Orthorhombic Pt2In2B from first principles

Pt2In2B was derived from Ir2In2B (Immm; itself a constructed crystal) by replacing Ir by Pt.

Method
Structure relaxed by r2SCAN in a DFT program. Relaxed separately: the hybrid HSE06, PBEsol and the machine-learned potential PET-MAD-S 1.6.

Computing times, on virtual CPUs of a shared AMD EPYC server
Method | k-points | One run
r2SCAN | 12×12×12 | 98 s on 1 CPU
PBEsol | 12×12×12 | 56 s on 1 CPU
r2SCAN+SOC | 12×12×12 | 1.8 min on 2 CPUs
HSE06 | 10×10×10 | 41 s on 8 CPUs
PET-MAD-S 1.6 | n/a | under 1 s on 1 CPU
One run is the wall time to compute the 5-atom cell from scratch, at fixed geometry with those k-points, plus any analysis of its bands, orbitals and charges, which differs between methods.

A machine-learned potential finds that this structure, once disturbed, distorts and gains at least 92 meV per atom. HSE06 tends to make a metal's bands too wide and its moments too large, so a GGA is often nearer to measurement. The density of states is a broadened average over interpolated bands, and can be 20% or more from the value at the Fermi level itself.

Structure
The crystal is orthorhombic (Immm). Its primitive cell in extended XYZ format, in Å:
5
Lattice="-1.7613 2.728 4.3528 1.7613 -2.728 4.3528 1.7613 2.728 -4.3528" pbc="T T T"
B 1.761 0 0
In 0 0 2.607
In 0 0 6.098
Pt 0 1.307 0
Pt 0 4.149 0

Properties
Property | r2SCAN | HSE06 | PBEsol | PET-MAD-S 1.6
Formation energy (eV/atom) | −0.245 | −0.306 | −0.204 | −0.312
Volume per atom (Å³) | 16.73 | 16.60 | 16.46 | 16.53
Bulk modulus (GPa) | n/a | n/a | n/a | 148
Density of states at E_F (states/eV per atom) | 0.29 | 0.25 | 0.33 | n/a
Highest phonon at Γ (cm⁻¹) | n/a | n/a | 520 | 542

It has no band gap in r2SCAN, and the states at the Fermi level are mainly Pt d and In p. It has none in HSE06 either.

Stability
At 0 K, PBEsol finds it unstable against strain.